Relaxed structures from a DFT study of trimethyl(pyrrolidino)silane adsorbed on TiN(111), with a full layer of O in the places of the next N, and H on one O in three

They can include metastable forms and reference structures, such as a clean host or a free molecule. Learned potentials proposed many of the starting structures, and made any amorphous part.

A slab (C7H21N37O24SiTi48), relaxed in r2SCAN+rVV10 with the first 48 atoms held:
138
Lattice="10.3475 0 0 -5.1737 8.9612 0 0 0 34" pbc="T T F"
O 1.725 0 5
O 6.898 0 5
O -0.862 1.494 5
O 4.311 1.494 5
O 1.725 2.987 5
O 6.898 2.987 5
O -0.862 4.481 5
O 4.311 4.481 5
O -3.449 5.974 5
O 1.725 5.974 5
O -0.862 7.468 5
O 4.311 7.468 5
Ti 3.449 0 5.95
Ti 8.623 0 5.95
Ti 0.862 1.494 5.95
Ti 6.036 1.494 5.95
Ti -1.725 2.987 5.95
Ti 3.449 2.987 5.95
Ti 0.862 4.481 5.95
Ti 6.036 4.481 5.95
Ti -1.725 5.974 5.95
Ti 3.449 5.974 5.95
Ti -4.311 7.468 5.95
Ti 0.862 7.468 5.95
N 0 0 7.17
N 5.174 0 7.17
N 2.587 1.494 7.17
N 7.761 1.494 7.17
N 0 2.987 7.17
N 5.174 2.987 7.17
N -2.587 4.481 7.17
N 2.587 4.481 7.17
N 0 5.974 7.17
N 5.174 5.974 7.17
N -2.587 7.468 7.17
N 2.587 7.468 7.17
Ti 1.725 0 8.389
Ti 6.898 0 8.389
Ti -0.862 1.494 8.389
Ti 4.311 1.494 8.389
Ti 1.725 2.987 8.389
Ti 6.898 2.987 8.389
Ti -0.862 4.481 8.389
Ti 4.311 4.481 8.389
Ti -3.449 5.974 8.389
Ti 1.725 5.974 8.389
Ti -0.862 7.468 8.389
Ti 4.311 7.468 8.389
N 0.859 1.498 9.618
N 6.036 1.495 9.614
N -1.723 2.988 9.616
N 3.451 2.987 9.613
N 0.859 4.476 9.615
N 6.035 4.479 9.61
N -1.726 5.98 9.617
N 3.449 5.976 9.616
N -4.306 7.47 9.616
N 0.868 7.467 9.617
N -1.725 8.96 9.614
N 3.447 8.957 9.616
Ti 2.581 1.494 10.836
Ti 7.763 1.488 10.838
Ti -2.585 4.485 10.836
Ti 2.581 4.479 10.836
Ti -0.001 5.974 10.844
Ti 5.177 5.978 10.836
Ti -5.174 8.96 10.848
Ti 0.003 8.955 10.836
Ti -0.009 2.989 10.857
Ti 5.174 2.988 10.854
Ti -2.582 7.478 10.859
Ti 2.593 7.462 10.856
N -0.855 1.502 12.072
N 4.313 1.499 12.058
N 1.723 2.986 12.075
N 6.891 2.986 12.055
N -0.852 4.469 12.071
N 4.314 4.473 12.053
N -3.449 5.977 12.072
N 1.727 5.986 12.068
N -0.878 7.466 12.071
N 4.297 7.473 12.071
N -3.444 8.946 12.074
N 1.725 8.96 12.076
Ti 3.489 0.073 13.248
Ti 0.911 1.423 13.249
Ti 8.541 2.988 13.24
Ti -1.688 5.897 13.245
Ti 3.491 5.909 13.23
Ti 0.776 7.475 13.247
Ti 8.659 0.079 13.259
Ti 6.045 1.482 13.269
Ti 3.431 2.992 13.275
Ti 6.044 4.499 13.264
Ti 0.911 4.553 13.254
Ti 5.95 7.457 13.253
O 5.17 0.003 14.286
O 2.591 1.495 14.289
O 7.753 1.494 14.289
O 5.173 2.995 14.307
O 2.59 4.473 14.286
O 7.749 4.472 14.289
O -0.001 5.971 14.279
O 5.172 5.958 14.291
O 5.171 8.956 14.284
O -0.001 2.986 14.383
O -2.586 7.465 14.383
O 2.581 7.463 14.383
H 0.006 2.986 15.344
H 2.574 7.419 15.343
H -2.573 7.461 15.345
H 5.242 3.232 15.794
H 6.985 5.489 16.142
H 3.288 5.254 16.178
H 6.113 0.531 16.263
H 3.7 1.898 16.285
H 7.275 2.637 16.312
N 5.294 3.155 16.878
C 6.598 2.432 17.141
H 3.763 6.676 17.126
C 4.165 2.201 17.226
C 3.607 5.594 17.168
C 6.732 5.712 17.182
C 6.207 0.968 17.259
H -3.797 6.787 17.275
Si 5.199 4.795 17.68
H 4.262 0.11 17.801
H 6.942 0.398 17.831
H 3.418 2.713 17.835
H -2.759 5.453 17.809
C 4.836 1.029 17.93
H 2.802 5.392 17.878
H 7.029 2.805 18.074
H 4.936 1.225 19.002
C 5.186 4.458 19.52
H 4.338 3.839 19.822
H 6.101 3.983 19.879
H 5.09 5.412 20.046

A slab (C7H21N37O24SiTi48), relaxed in r2SCAN+rVV10 with the first 48 atoms held:
138
Lattice="10.3475 0 0 -5.1737 8.9612 0 0 0 34" pbc="T T F"
O 1.725 0 5
O 6.898 0 5
O -0.862 1.494 5
O 4.311 1.494 5
O 1.725 2.987 5
O 6.898 2.987 5
O -0.862 4.481 5
O 4.311 4.481 5
O -3.449 5.974 5
O 1.725 5.974 5
O -0.862 7.468 5
O 4.311 7.468 5
Ti 3.449 0 5.95
Ti 8.623 0 5.95
Ti 0.862 1.494 5.95
Ti 6.036 1.494 5.95
Ti -1.725 2.987 5.95
Ti 3.449 2.987 5.95
Ti 0.862 4.481 5.95
Ti 6.036 4.481 5.95
Ti -1.725 5.974 5.95
Ti 3.449 5.974 5.95
Ti -4.311 7.468 5.95
Ti 0.862 7.468 5.95
N 0 0 7.17
N 5.174 0 7.17
N 2.587 1.494 7.17
N 7.761 1.494 7.17
N 0 2.987 7.17
N 5.174 2.987 7.17
N -2.587 4.481 7.17
N 2.587 4.481 7.17
N 0 5.974 7.17
N 5.174 5.974 7.17
N -2.587 7.468 7.17
N 2.587 7.468 7.17
Ti 1.725 0 8.389
Ti 6.898 0 8.389
Ti -0.862 1.494 8.389
Ti 4.311 1.494 8.389
Ti 1.725 2.987 8.389
Ti 6.898 2.987 8.389
Ti -0.862 4.481 8.389
Ti 4.311 4.481 8.389
Ti -3.449 5.974 8.389
Ti 1.725 5.974 8.389
Ti -0.862 7.468 8.389
Ti 4.311 7.468 8.389
N 0.862 1.495 9.616
N 6.035 1.499 9.616
N -1.719 2.987 9.617
N 3.454 2.989 9.617
N 0.861 4.476 9.617
N 6.035 4.48 9.614
N -1.725 5.976 9.614
N 3.446 5.978 9.618
N -4.31 7.468 9.613
N 0.864 7.468 9.616
N -1.725 8.96 9.61
N 3.446 8.957 9.615
Ti 5.175 0.004 10.837
Ti 2.59 1.498 10.836
Ti 7.761 1.493 10.844
Ti -2.583 4.475 10.836
Ti 2.587 4.48 10.849
Ti 0.002 5.97 10.838
Ti 5.167 5.974 10.836
Ti 5.167 8.96 10.835
Ti 0.007 2.98 10.856
Ti 5.179 2.997 10.859
Ti -2.586 7.469 10.854
Ti 2.578 7.469 10.857
N -0.859 1.505 12.068
N 4.312 1.496 12.072
N 1.711 2.991 12.072
N 6.884 2.984 12.069
N -0.861 4.481 12.075
N 4.316 4.465 12.073
N -3.446 5.98 12.056
N 1.732 5.983 12.073
N -0.869 7.466 12.056
N 4.309 7.467 12.075
N 1.735 8.949 12.071
N -3.447 8.954 12.053
Ti 0.905 1.426 13.231
Ti 6.074 1.417 13.244
Ti 8.537 2.994 13.245
Ti 6.075 4.553 13.243
Ti 0.78 7.468 13.243
Ti 3.459 0.017 13.264
Ti 8.674 0.071 13.255
Ti 3.363 2.975 13.253
Ti 0.899 4.559 13.258
Ti 3.499 5.902 13.251
Ti -1.717 5.962 13.274
Ti 6.018 7.469 13.27
O 2.582 1.475 14.293
O 7.761 1.49 14.279
O -2.585 4.482 14.282
O 2.585 4.474 14.285
O -0.008 5.974 14.292
O 5.179 5.975 14.288
O -2.592 7.477 14.305
O -5.168 8.952 14.291
O -0.01 8.955 14.287
O -0.006 2.983 14.379
O 5.18 2.986 14.381
O 2.585 7.465 14.384
H -0.021 2.958 15.34
H 5.203 2.971 15.342
H 2.568 7.467 15.345
H -2.634 7.794 15.79
H 4.44 0.918 16.158
H 0.624 0.958 16.193
H 7.061 5.08 16.269
H -0.958 6.625 16.263
H 5.736 7.09 16.384
H 3.779 2.381 16.901
N -2.649 7.742 16.873
C 4.052 1.338 17.09
C 0.919 1.234 17.21
C -3.887 6.93 17.183
C -1.442 6.883 17.208
H 1.034 2.321 17.265
C 6.961 5.498 17.273
Si 2.532 0.434 17.655
H 4.84 1.311 17.846
H -1.369 4.785 17.756
H -0.736 7.452 17.815
H 0.115 0.942 17.889
H 6.285 4.869 17.856
C -2.007 5.655 17.91
H 6.042 7.269 18.135
H -2.095 5.831 18.988
C 2.625 0.115 19.497
H -1.647 8.529 19.78
H -3.413 8.536 19.886
H 2.661 1.08 20.011

A slab (C7H21N37O24SiTi48), relaxed in r2SCAN+rVV10 with the first 48 atoms held:
138
Lattice="10.3475 0 0 -5.1737 8.9612 0 0 0 34" pbc="T T F"
O 1.725 0 5
O 6.898 0 5
O -0.862 1.494 5
O 4.311 1.494 5
O 1.725 2.987 5
O 6.898 2.987 5
O -0.862 4.481 5
O 4.311 4.481 5
O -3.449 5.974 5
O 1.725 5.974 5
O -0.862 7.468 5
O 4.311 7.468 5
Ti 3.449 0 5.95
Ti 8.623 0 5.95
Ti 0.862 1.494 5.95
Ti 6.036 1.494 5.95
Ti -1.725 2.987 5.95
Ti 3.449 2.987 5.95
Ti 0.862 4.481 5.95
Ti 6.036 4.481 5.95
Ti -1.725 5.974 5.95
Ti 3.449 5.974 5.95
Ti -4.311 7.468 5.95
Ti 0.862 7.468 5.95
N 0 0 7.17
N 5.174 0 7.17
N 2.587 1.494 7.17
N 7.761 1.494 7.17
N 0 2.987 7.17
N 5.174 2.987 7.17
N -2.587 4.481 7.17
N 2.587 4.481 7.17
N 0 5.974 7.17
N 5.174 5.974 7.17
N -2.587 7.468 7.17
N 2.587 7.468 7.17
Ti 1.725 0 8.389
Ti 6.898 0 8.389
Ti -0.862 1.494 8.389
Ti 4.311 1.494 8.389
Ti 1.725 2.987 8.389
Ti 6.898 2.987 8.389
Ti -0.862 4.481 8.389
Ti 4.311 4.481 8.389
Ti -3.449 5.974 8.389
Ti 1.725 5.974 8.389
Ti -0.862 7.468 8.389
Ti 4.311 7.468 8.389
N 0.862 1.495 9.616
N 6.035 1.499 9.617
N -1.719 2.987 9.617
N 3.455 2.989 9.617
N 0.861 4.476 9.616
N 6.035 4.479 9.614
N -1.725 5.976 9.614
N 3.446 5.978 9.618
N -4.31 7.468 9.613
N 0.864 7.468 9.616
N -1.725 8.96 9.61
N 3.446 8.957 9.615
Ti 5.176 0.004 10.837
Ti 2.591 1.497 10.836
Ti 7.76 1.493 10.845
Ti -2.583 4.474 10.837
Ti 2.588 4.479 10.847
Ti 0.002 5.969 10.837
Ti 5.168 5.974 10.837
Ti 5.169 8.959 10.836
Ti 0.005 2.982 10.856
Ti 5.179 2.997 10.86
Ti -2.586 7.468 10.854
Ti 2.578 7.47 10.856
N -0.86 1.506 12.067
N 4.312 1.495 12.072
N 1.711 2.992 12.07
N 6.883 2.985 12.072
N -0.861 4.478 12.075
N 4.317 4.466 12.074
N -3.448 5.98 12.058
N 1.733 5.983 12.071
N -0.869 7.467 12.055
N 4.31 7.467 12.075
N 1.735 8.95 12.07
N -3.447 8.953 12.054
Ti 0.905 1.428 13.229
Ti 6.072 1.416 13.247
Ti 8.537 2.995 13.249
Ti 6.077 4.552 13.249
Ti 3.499 5.904 13.249
Ti 0.781 7.469 13.239
Ti 3.456 0.018 13.266
Ti 8.671 0.072 13.252
Ti 3.363 2.977 13.252
Ti 0.9 4.559 13.257
Ti -1.716 5.96 13.265
Ti 6.019 7.471 13.277
O 2.583 1.478 14.289
O 7.76 1.49 14.28
O -2.589 4.485 14.289
O 2.585 4.476 14.283
O -0.006 5.974 14.284
O 5.179 5.975 14.29
O -2.586 7.473 14.31
O -0.012 8.952 14.29
O 5.176 8.955 14.281
O -0.003 2.981 14.385
O 5.174 2.984 14.386
O 2.587 7.466 14.383
H 0.003 2.938 15.346
H 5.179 2.978 15.347
H 2.599 7.468 15.343
H -2.472 7.627 15.801
H 0.722 0.692 16.174
H 4.321 0.98 16.162
H -1.399 4.98 16.208
H 6.438 6.177 16.28
H -0.388 7.156 16.294
N -2.395 7.523 16.883
C -1.042 6.888 17.123
C 0.944 0.878 17.229
C 4.05 1.203 17.197
C -1.329 5.398 17.213
C -3.452 6.488 17.222
H 3.788 2.263 17.262
H 0.958 1.959 17.399
Si 2.59 0.181 17.712
H 7.142 4.394 17.742
H 0.129 0.458 17.824
H 4.922 1.02 17.83
H -0.55 4.871 17.767
C -2.696 5.347 17.892
H 6.124 6.933 17.852
H -0.632 7.272 18.061
H -2.603 5.524 18.968
C -2.553 8.78 19.546
H -3.349 8.095 19.846
H -1.602 8.368 19.888
H 2.461 0.755 20.088

A slab (C7H21N37O24SiTi48), relaxed in r2SCAN+rVV10 with the first 48 atoms held:
138
Lattice="10.3475 0 0 -5.1737 8.9612 0 0 0 34" pbc="T T F"
O 1.725 0 5
O 6.898 0 5
O -0.862 1.494 5
O 4.311 1.494 5
O 1.725 2.987 5
O 6.898 2.987 5
O -0.862 4.481 5
O 4.311 4.481 5
O -3.449 5.974 5
O 1.725 5.974 5
O -0.862 7.468 5
O 4.311 7.468 5
Ti 3.449 0 5.95
Ti 8.623 0 5.95
Ti 0.862 1.494 5.95
Ti 6.036 1.494 5.95
Ti -1.725 2.987 5.95
Ti 3.449 2.987 5.95
Ti 0.862 4.481 5.95
Ti 6.036 4.481 5.95
Ti -1.725 5.974 5.95
Ti 3.449 5.974 5.95
Ti -4.311 7.468 5.95
Ti 0.862 7.468 5.95
N 0 0 7.17
N 5.174 0 7.17
N 2.587 1.494 7.17
N 7.761 1.494 7.17
N 0 2.987 7.17
N 5.174 2.987 7.17
N -2.587 4.481 7.17
N 2.587 4.481 7.17
N 0 5.974 7.17
N 5.174 5.974 7.17
N -2.587 7.468 7.17
N 2.587 7.468 7.17
Ti 1.725 0 8.389
Ti 6.898 0 8.389
Ti -0.862 1.494 8.389
Ti 4.311 1.494 8.389
Ti 1.725 2.987 8.389
Ti 6.898 2.987 8.389
Ti -0.862 4.481 8.389
Ti 4.311 4.481 8.389
Ti -3.449 5.974 8.389
Ti 1.725 5.974 8.389
Ti -0.862 7.468 8.389
Ti 4.311 7.468 8.389
N 0.863 1.495 9.616
N 6.035 1.5 9.617
N -1.719 2.987 9.616
N 3.454 2.99 9.618
N 0.861 4.476 9.615
N 6.035 4.48 9.614
N -1.725 5.976 9.613
N 3.446 5.979 9.618
N -4.31 7.468 9.614
N 0.864 7.469 9.616
N -1.725 8.96 9.61
N 3.446 8.957 9.616
Ti 5.176 0.006 10.836
Ti 2.591 1.496 10.838
Ti 7.76 1.494 10.844
Ti -2.584 4.474 10.834
Ti 2.587 4.482 10.849
Ti 0.003 5.969 10.836
Ti 5.166 5.973 10.837
Ti 5.17 8.96 10.838
Ti 0.006 2.982 10.856
Ti 5.179 2.999 10.86
Ti -2.586 7.47 10.854
Ti 2.577 7.47 10.857
N -0.858 1.505 12.068
N 4.312 1.496 12.074
N 1.71 2.993 12.072
N 6.882 2.985 12.071
N -0.86 4.478 12.072
N 4.317 4.468 12.074
N -3.448 5.98 12.056
N 1.733 5.983 12.072
N -0.869 7.469 12.053
N 4.312 7.467 12.076
N -3.445 8.954 12.056
N 1.735 8.952 12.07
Ti 0.904 1.426 13.234
Ti 8.538 2.993 13.243
Ti 6.077 4.555 13.249
Ti 0.782 7.466 13.234
Ti 3.457 0.017 13.27
Ti 8.672 0.073 13.253
Ti 6.07 1.415 13.25
Ti 3.364 2.982 13.25
Ti 0.898 4.562 13.26
Ti 3.5 5.906 13.252
Ti -1.712 5.958 13.261
Ti 6.022 7.474 13.277
O 2.587 1.485 14.284
O 7.759 1.491 14.28
O -2.587 4.487 14.282
O 2.582 4.481 14.285
O -0.015 5.977 14.294
O 5.179 5.977 14.291
O -2.576 7.46 14.305
O -0.012 8.955 14.294
O 5.176 8.955 14.287
O -0.003 2.98 14.382
O 5.173 2.986 14.385
O 2.588 7.471 14.379
H -0.018 2.955 15.343
H 5.186 2.998 15.346
H 2.571 7.488 15.34
H -2.287 7.371 15.793
H -1.422 4.629 16.123
H 1.104 0.545 16.198
H 0.495 7.878 16.226
H 3.507 0.44 16.333
H 6.146 6.7 16.31
H 1.371 6.508 16.927
N -2.306 7.449 16.876
C 0.64 7.294 17.14
C -2.23 8.937 17.142
C 1.493 0.419 17.21
C -1.149 4.723 17.176
C -3.708 6.991 17.24
H -0.195 4.213 17.343
Si -0.955 6.5 17.663
H 4.897 8.194 17.723
H 1.383 1.359 17.755
H -1.909 4.213 17.771
H 6.69 6.119 17.893
H 1.041 7.949 17.916
C -4.372 8.2 17.889
H 3.459 0.139 18.093
H -4.189 8.21 18.968
C -1.222 6.686 19.506
H -2.204 6.328 19.825
H -1.101 7.712 19.856
H -0.475 6.078 20.024

A slab (C7H21N37O24SiTi48), relaxed in r2SCAN+rVV10 with the first 48 atoms held:
138
Lattice="10.3475 0 0 -5.1737 8.9612 0 0 0 34" pbc="T T F"
O 1.725 0 5
O 6.898 0 5
O -0.862 1.494 5
O 4.311 1.494 5
O 1.725 2.987 5
O 6.898 2.987 5
O -0.862 4.481 5
O 4.311 4.481 5
O -3.449 5.974 5
O 1.725 5.974 5
O -0.862 7.468 5
O 4.311 7.468 5
Ti 3.449 0 5.95
Ti 8.623 0 5.95
Ti 0.862 1.494 5.95
Ti 6.036 1.494 5.95
Ti -1.725 2.987 5.95
Ti 3.449 2.987 5.95
Ti 0.862 4.481 5.95
Ti 6.036 4.481 5.95
Ti -1.725 5.974 5.95
Ti 3.449 5.974 5.95
Ti -4.311 7.468 5.95
Ti 0.862 7.468 5.95
N 0 0 7.17
N 5.174 0 7.17
N 2.587 1.494 7.17
N 7.761 1.494 7.17
N 0 2.987 7.17
N 5.174 2.987 7.17
N -2.587 4.481 7.17
N 2.587 4.481 7.17
N 0 5.974 7.17
N 5.174 5.974 7.17
N -2.587 7.468 7.17
N 2.587 7.468 7.17
Ti 1.725 0 8.389
Ti 6.898 0 8.389
Ti -0.862 1.494 8.389
Ti 4.311 1.494 8.389
Ti 1.725 2.987 8.389
Ti 6.898 2.987 8.389
Ti -0.862 4.481 8.389
Ti 4.311 4.481 8.389
Ti -3.449 5.974 8.389
Ti 1.725 5.974 8.389
Ti -0.862 7.468 8.389
Ti 4.311 7.468 8.389
N 0.862 1.495 9.616
N 6.034 1.5 9.617
N -1.719 2.987 9.616
N 3.454 2.989 9.618
N 0.861 4.476 9.615
N 6.035 4.48 9.614
N -1.725 5.976 9.613
N 3.446 5.979 9.618
N -4.31 7.468 9.614
N 0.864 7.469 9.616
N -1.726 8.96 9.61
N 3.446 8.957 9.616
Ti 5.176 0.006 10.836
Ti 2.59 1.495 10.838
Ti 7.76 1.494 10.844
Ti -2.584 4.474 10.834
Ti 2.587 4.481 10.849
Ti 0.002 5.968 10.836
Ti 5.166 5.973 10.836
Ti 5.17 8.959 10.837
Ti 0.006 2.982 10.857
Ti 5.179 2.998 10.86
Ti -2.587 7.469 10.854
Ti 2.577 7.47 10.856
N -0.859 1.505 12.067
N 4.311 1.495 12.074
N 1.71 2.992 12.073
N 6.882 2.985 12.071
N -0.86 4.477 12.073
N 4.317 4.467 12.075
N -3.448 5.979 12.056
N 1.733 5.982 12.071
N -0.87 7.469 12.052
N 4.311 7.467 12.076
N -3.445 8.954 12.057
N 1.735 8.951 12.069
Ti 0.904 1.425 13.236
Ti 6.07 1.415 13.25
Ti 8.537 2.993 13.243
Ti 6.078 4.554 13.249
Ti 0.783 7.466 13.231
Ti 3.457 0.016 13.272
Ti 8.67 0.073 13.252
Ti 3.363 2.981 13.251
Ti 0.897 4.562 13.26
Ti 3.5 5.905 13.252
Ti -1.711 5.958 13.261
Ti 6.022 7.473 13.275
O 2.585 1.484 14.287
O 7.759 1.49 14.279
O -2.587 4.487 14.286
O 2.582 4.48 14.285
O -0.013 5.98 14.295
O 5.179 5.976 14.291
O -2.576 7.459 14.305
O -0.012 8.955 14.291
O 5.174 8.954 14.284
O -0.005 2.978 14.38
O 5.173 2.985 14.385
O 2.586 7.47 14.379
H -0.028 2.956 15.341
H 5.185 2.991 15.346
H 2.569 7.483 15.34
H -2.28 7.342 15.789
H -1.426 4.639 16.135
H 0.952 0.376 16.242
H 0.509 7.898 16.189
H 6.195 6.537 16.278
H 3.359 0.435 16.369
N -2.31 7.392 16.873
H 0.073 4.378 17.047
C -0.957 4.744 17.117
C -3.679 6.829 17.218
H 1.47 6.753 17.154
C 0.627 7.451 17.181
C -2.34 8.876 17.17
C 1.355 0.253 17.25
Si -0.906 6.519 17.655
H 4.85 7.891 17.741
H 1.179 1.167 17.819
H -1.498 4.119 17.832
H 6.777 5.941 17.843
C -4.422 7.97 17.901
H 0.859 8.246 17.892
H 3.338 0.096 18.123
H -4.232 7.966 18.979
C -1.21 6.634 19.497
H -2.156 6.177 19.795
H -1.19 7.658 19.875
H -0.414 6.085 20.01

A slab (C7H21N37O24SiTi48), relaxed in r2SCAN+rVV10 with the first 48 atoms held:
138
Lattice="10.3475 0 0 -5.1737 8.9612 0 0 0 34" pbc="T T F"
O 1.725 0 5
O 6.898 0 5
O -0.862 1.494 5
O 4.311 1.494 5
O 1.725 2.987 5
O 6.898 2.987 5
O -0.862 4.481 5
O 4.311 4.481 5
O -3.449 5.974 5
O 1.725 5.974 5
O -0.862 7.468 5
O 4.311 7.468 5
Ti 3.449 0 5.95
Ti 8.623 0 5.95
Ti 0.862 1.494 5.95
Ti 6.036 1.494 5.95
Ti -1.725 2.987 5.95
Ti 3.449 2.987 5.95
Ti 0.862 4.481 5.95
Ti 6.036 4.481 5.95
Ti -1.725 5.974 5.95
Ti 3.449 5.974 5.95
Ti -4.311 7.468 5.95
Ti 0.862 7.468 5.95
N 0 0 7.17
N 5.174 0 7.17
N 2.587 1.494 7.17
N 7.761 1.494 7.17
N 0 2.987 7.17
N 5.174 2.987 7.17
N -2.587 4.481 7.17
N 2.587 4.481 7.17
N 0 5.974 7.17
N 5.174 5.974 7.17
N -2.587 7.468 7.17
N 2.587 7.468 7.17
Ti 1.725 0 8.389
Ti 6.898 0 8.389
Ti -0.862 1.494 8.389
Ti 4.311 1.494 8.389
Ti 1.725 2.987 8.389
Ti 6.898 2.987 8.389
Ti -0.862 4.481 8.389
Ti 4.311 4.481 8.389
Ti -3.449 5.974 8.389
Ti 1.725 5.974 8.389
Ti -0.862 7.468 8.389
Ti 4.311 7.468 8.389
N 0.861 1.498 9.616
N 6.034 1.498 9.616
N -1.72 2.988 9.616
N 3.454 2.988 9.616
N 0.86 4.477 9.614
N 6.034 4.477 9.614
N -1.726 5.978 9.616
N 3.447 5.978 9.615
N -4.307 7.468 9.616
N 0.866 7.468 9.616
N -1.727 8.958 9.614
N 3.447 8.958 9.613
Ti 0 0 10.837
Ti 5.173 0 10.838
Ti 2.586 1.494 10.839
Ti 7.76 1.493 10.838
Ti 2.587 4.479 10.838
Ti 7.76 4.479 10.839
Ti -0.002 5.973 10.838
Ti 5.173 5.973 10.837
Ti 0.001 2.989 10.858
Ti 5.175 2.99 10.858
Ti -2.585 7.47 10.857
Ti 2.588 7.47 10.857
N -0.857 1.503 12.068
N 4.316 1.502 12.07
N 1.712 2.987 12.07
N 6.886 2.987 12.07
N -0.856 4.47 12.071
N 4.319 4.468 12.07
N -3.444 5.981 12.067
N 1.729 5.981 12.067
N -0.876 7.468 12.07
N 4.299 7.468 12.067
N -3.442 8.952 12.068
N 1.731 8.951 12.068
Ti 6.078 1.424 13.249
Ti 3.491 5.904 13.247
Ti 0.782 7.468 13.247
Ti 5.958 7.468 13.246
Ti 3.49 0.069 13.261
Ti 8.664 0.071 13.254
Ti 0.903 1.423 13.25
Ti 3.368 2.987 13.252
Ti 8.541 2.988 13.252
Ti 0.905 4.552 13.257
Ti 6.077 4.553 13.258
Ti -1.683 5.906 13.255
O 2.584 1.489 14.275
O 7.759 1.489 14.275
O 2.585 4.48 14.275
O 7.758 4.479 14.275
O 0.001 5.971 14.274
O 5.172 5.972 14.275
O 0 8.959 14.272
O 5.172 8.958 14.274
O -0.002 2.984 14.385
O 5.172 2.983 14.385
O -2.585 7.464 14.368
O 2.586 7.464 14.364
H -0.006 2.983 15.348
H 5.168 2.973 15.348
H 2.596 7.447 15.328
H -2.655 7.463 15.334
H 1.253 8.867 16.504
H 3.628 8.932 16.544
H 1.149 6.469 16.615
H 6.333 6.631 16.642
H -3.956 8.405 16.601
H 3.525 6.223 16.659
C -3.79 7.526 17.233
C 1.685 8.466 17.424
C 1.623 6.918 17.492
H -2.74 7.498 17.544
C 3.183 8.796 17.547
C 3.092 6.481 17.646
H 8.539 0.755 18.106
N 3.748 7.641 18.241
H 3.204 5.599 18.278
H 1.136 8.901 18.26
H 1.05 6.601 18.364
Si 5.411 7.603 18.723
H 0.531 1.09 19.043
H 5.55 5.166 19.196
C 0.605 0.203 19.677
C 5.681 6.084 19.773
H 1.622 0.176 20.076
H 6.698 6.072 20.173
H -0.082 0.329 20.516
H 4.988 6.055 20.616

A slab (C7H21N37O24SiTi48), relaxed in r2SCAN+rVV10 with the first 48 atoms held:
138
Lattice="10.3475 0 0 -5.1737 8.9612 0 0 0 34" pbc="T T F"
O 1.725 0 5
O 6.898 0 5
O -0.862 1.494 5
O 4.311 1.494 5
O 1.725 2.987 5
O 6.898 2.987 5
O -0.862 4.481 5
O 4.311 4.481 5
O -3.449 5.974 5
O 1.725 5.974 5
O -0.862 7.468 5
O 4.311 7.468 5
Ti 3.449 0 5.95
Ti 8.623 0 5.95
Ti 0.862 1.494 5.95
Ti 6.036 1.494 5.95
Ti -1.725 2.987 5.95
Ti 3.449 2.987 5.95
Ti 0.862 4.481 5.95
Ti 6.036 4.481 5.95
Ti -1.725 5.974 5.95
Ti 3.449 5.974 5.95
Ti -4.311 7.468 5.95
Ti 0.862 7.468 5.95
N 0 0 7.17
N 5.174 0 7.17
N 2.587 1.494 7.17
N 7.761 1.494 7.17
N 0 2.987 7.17
N 5.174 2.987 7.17
N -2.587 4.481 7.17
N 2.587 4.481 7.17
N 0 5.974 7.17
N 5.174 5.974 7.17
N -2.587 7.468 7.17
N 2.587 7.468 7.17
Ti 1.725 0 8.389
Ti 6.898 0 8.389
Ti -0.862 1.494 8.389
Ti 4.311 1.494 8.389
Ti 1.725 2.987 8.389
Ti 6.898 2.987 8.389
Ti -0.862 4.481 8.389
Ti 4.311 4.481 8.389
Ti -3.449 5.974 8.389
Ti 1.725 5.974 8.389
Ti -0.862 7.468 8.389
Ti 4.311 7.468 8.389
N 0.861 1.498 9.616
N 6.034 1.497 9.616
N -1.72 2.988 9.616
N 3.453 2.987 9.616
N 0.86 4.477 9.614
N 6.034 4.477 9.614
N -1.726 5.978 9.616
N 3.447 5.979 9.615
N -4.307 7.469 9.616
N 0.866 7.468 9.616
N -1.727 8.958 9.614
N 3.447 8.958 9.614
Ti 0.001 0 10.838
Ti 2.586 1.492 10.839
Ti 7.76 1.494 10.838
Ti -2.587 4.481 10.839
Ti 2.587 4.48 10.836
Ti -0.001 5.974 10.839
Ti 5.174 5.974 10.836
Ti 0 8.96 10.839
Ti 0.001 2.99 10.858
Ti 5.175 2.989 10.856
Ti -2.586 7.47 10.858
Ti 2.588 7.471 10.856
N -0.858 1.503 12.069
N 4.316 1.501 12.068
N 1.713 2.987 12.068
N 6.887 2.987 12.07
N -0.857 4.47 12.071
N 4.318 4.47 12.067
N -3.443 5.983 12.068
N 1.729 5.983 12.067
N -0.875 7.468 12.072
N 4.299 7.469 12.067
N 1.731 8.949 12.069
N -3.442 8.951 12.07
Ti 6.077 1.422 13.25
Ti 3.369 2.988 13.249
Ti 3.488 5.905 13.245
Ti 5.956 7.468 13.246
Ti 3.489 0.072 13.258
Ti 8.664 0.072 13.258
Ti 0.901 1.426 13.253
Ti 8.543 2.988 13.257
Ti 0.902 4.549 13.254
Ti 6.077 4.55 13.253
Ti -1.682 5.904 13.254
Ti 0.782 7.468 13.253
O 2.585 1.495 14.277
O 7.758 1.49 14.272
O 2.588 4.48 14.273
O 7.755 4.48 14.276
O 0.001 5.97 14.277
O 5.169 5.972 14.267
O -0.002 8.959 14.273
O 5.172 8.956 14.273
O -0.004 2.984 14.372
O 5.176 2.979 14.378
O -2.591 7.465 14.388
O 2.588 7.467 14.377
H 0.055 3.015 15.338
H 5.175 2.981 15.342
H 2.591 7.446 15.343
H -2.595 7.471 15.351
H 4.29 4.452 16.355
H 1.763 3.014 16.522
H 4.767 7.515 16.479
H 6.315 5.712 16.565
H 0.771 4.476 16.699
H 2.682 6.559 16.922
C 1.154 3.594 17.223
C 4.626 4.609 17.396
C 5.645 5.748 17.426
C 4.763 7.013 17.449
H 0.308 2.98 17.551
H 5.018 3.671 17.797
C 3.347 6.499 17.808
N 3.533 5.113 18.221
H 5.116 7.729 18.191
H 6.239 5.676 18.339
H 2.87 7.08 18.599
Si 2.202 4.11 18.696
H 3.444 1.957 18.783
H 0.677 5.944 19.392
C 2.889 2.571 19.497
H 2.079 1.953 19.892
C 1.146 5.088 19.883
H 3.559 2.816 20.324
H 0.343 4.465 20.283
H 1.732 5.461 20.725
